Relaxed point defects in TlK2BiSe3 (P213)

Each is one defect in a periodic cell, named by the atoms that it adds and removes. Nearby atoms may have rearranged, and its site needn't be the most stable one. Unless it was free, the lattice is the bulk crystal's, which may come from another functional.

One interstitial H atom (Bi8HK16Se24Tl8, charge +1), loosely relaxed in r2SCAN+rVV10:
57
Lattice="9.5991 9.5991 0 9.5991 0 -9.5991 0 9.5991 -9.5991" pbc="T T T"
Tl 10.367 10.348 -18.415
K 16.085 17.535 -17.465
Se 15.572 14.489 -16.439
K 12.683 12.687 -16.072
Se 9.67 11.66 -15.569
Tl 18.421 15.246 -15.177
Bi 10.096 9.116 -14.83
Se 7.518 8.427 -14.413
Se 12.235 15.622 -14.352
Bi 14.822 14.958 -13.897
Tl 13.646 8.859 -13.629
Tl 13.71 18.485 -13.639
Se 14.43 12.388 -13.184
K 7.896 11.341 -12.649
K 17.443 11.312 -12.642
K 11.251 12.785 -12.65
Se 10.796 9.583 -12.252
Se 8.4 14.434 -11.771
Se 8.424 4.73 -11.678
K 11.326 6.522 -11.299
K 7.9 7.905 -11.252
K 11.272 16.163 -11.293
Se 4.714 7.535 -10.783
Se 14.366 7.562 -10.792
Tl 5.479 13.664 -10.354
Tl 15.193 13.67 -10.356
Bi 13.913 10.117 -10.058
Bi 4.315 10.094 -10.027
Se 6.902 10.802 -9.605
Se 16.48 10.838 -9.613
Se 11.731 3.611 -9.53
Se 11.387 13.085 -9.348
Tl 10.244 10.065 -9.154
Bi 8.88 14.041 -9.157
Bi 9.156 4.287 -9.119
Se 9.569 6.86 -8.418
Se 9.52 16.569 -8.44
K 3.112 6.412 -7.954
K 12.77 6.444 -7.951
K 6.511 7.869 -7.89
Se 3.613 9.615 -7.472
Se 13.17 9.646 -7.51
H 10.287 12.088 -7.235
Se 6.004 4.85 -6.873
K 12.82 12.689 -6.464
K 6.477 1.65 -6.425
K 6.392 11.28 -6.44
Se 9.655 11.796 -5.911
Tl 8.868 5.491 -5.554
Bi 10.202 9.03 -5.366
Se 7.627 8.472 -4.905
Se 2.739 6.014 -4.74
Bi 5.307 5.313 -4.307
Se 4.867 2.746 -3.578
K 1.704 3.235 -3.102
Se 10.812 9.626 -2.836
K 7.949 8.022 -1.679

One interstitial H atom (Bi8HK16Se24Tl8, charge -1), loosely relaxed in r2SCAN+rVV10:
57
Lattice="9.5991 9.5991 0 9.5991 0 -9.5991 0 9.5991 -9.5991" pbc="T T T"
Tl 10.389 10.365 -18.455
K 16.149 17.48 -17.454
Se 15.631 14.39 -16.649
K 12.741 12.682 -16.133
Se 9.686 11.629 -15.658
Tl 18.574 14.985 -15.115
Bi 9.953 9.05 -14.862
Se 7.346 8.587 -14.399
Se 12.629 15.583 -14.328
Bi 15.152 14.79 -14.027
Tl 13.595 8.889 -13.666
Tl 13.715 18.463 -13.679
Se 14.515 12.251 -13.278
K 17.542 11.329 -12.757
K 11.306 12.763 -12.817
K 7.883 11.393 -12.716
Se 10.739 9.584 -12.332
Se 8.435 14.395 -11.769
Se 8.43 4.749 -11.606
K 11.298 16.16 -11.414
K 11.306 6.547 -11.312
K 7.944 7.967 -11.275
Se 4.753 7.528 -10.797
Se 14.358 7.525 -10.794
Tl 15.143 13.645 -10.411
Tl 5.622 13.706 -10.428
Bi 4.327 10.093 -10.107
Bi 13.911 10.087 -10.074
Se 6.897 10.805 -9.686
Se 16.488 10.794 -9.675
Se 11.699 3.638 -9.553
Se 11.73 13.239 -9.641
Bi 9.154 13.869 -9.11
Bi 9.149 4.362 -9.033
Tl 10.334 10.43 -8.702
Se 9.599 6.951 -8.421
Se 9.563 16.445 -8.406
K 12.784 6.446 -7.955
K 3.124 6.461 -7.996
K 6.532 7.877 -7.925
Se 3.635 9.636 -7.535
Se 13.245 9.643 -7.495
Se 5.881 4.859 -6.997
K 12.667 12.706 -6.562
K 6.452 1.725 -6.496
K 6.486 11.238 -6.507
Se 9.564 12.17 -6.22
Tl 8.789 5.523 -5.426
Bi 10.024 8.94 -5.323
H 10.403 7.114 -4.97
Se 7.427 8.405 -4.872
Se 2.685 6.038 -4.778
Bi 5.268 5.326 -4.408
Se 4.824 2.772 -3.672
K 1.647 3.199 -3.191
Se 10.78 9.615 -2.816
K 7.962 7.968 -1.669

One interstitial H atom (Bi8HK16Se24Tl8, atomic moments summing to 0.7 μB), loosely relaxed in r2SCAN+rVV10:
57
Lattice="9.5991 9.5991 0 9.5991 0 -9.5991 0 9.5991 -9.5991" pbc="T T T"
Tl 10.336 10.363 -18.463
K 16.142 17.511 -17.496
Se 15.639 14.426 -16.676
K 12.712 12.718 -16.129
Se 9.646 11.66 -15.615
Tl 18.652 15.027 -15.204
Bi 10.064 9.102 -14.864
Se 7.49 8.406 -14.423
Se 12.219 15.596 -14.399
Bi 15.552 14.855 -14.024
Tl 13.627 8.886 -13.66
Tl 13.737 18.328 -13.673
Se 14.442 12.504 -13.253
K 11.213 12.771 -12.773
K 7.853 11.328 -12.708
K 17.421 11.355 -12.685
Se 10.765 9.597 -12.302
Se 8.399 4.788 -11.671
Se 8.388 14.382 -11.725
K 11.291 6.548 -11.305
K 11.302 16.159 -11.337
K 7.958 7.989 -11.219
Se 4.755 7.53 -10.8
Se 14.345 7.543 -10.825
Tl 5.547 13.665 -10.385
Tl 15.087 13.707 -10.377
Bi 4.306 10.093 -10.083
Bi 13.899 10.097 -10.073
Se 11.676 3.633 -9.56
Se 6.874 10.819 -9.648
Se 16.46 10.827 -9.639
Se 11.673 13.239 -9.583
Bi 9.121 4.346 -9.095
Bi 9.1 13.976 -9.147
Tl 10.323 10.405 -8.884
Se 9.583 16.549 -8.483
Se 9.572 6.909 -8.374
K 12.798 6.434 -8.01
K 3.142 6.461 -7.969
K 6.504 7.895 -7.9
Se 3.597 9.646 -7.521
Se 13.185 9.623 -7.515
Se 5.914 4.849 -6.909
K 6.43 1.653 -6.455
K 6.407 11.266 -6.464
K 12.663 12.678 -6.538
Se 9.587 11.816 -6.022
Tl 8.725 5.511 -5.56
H 11.224 6.872 -5.449
Bi 9.995 9.245 -5.303
Se 7.452 8.459 -4.859
Se 2.685 6.019 -4.755
Bi 5.243 5.272 -4.33
Se 4.801 2.706 -3.643
K 1.631 3.175 -3.143
Se 10.769 9.602 -2.761
K 7.94 7.992 -1.681
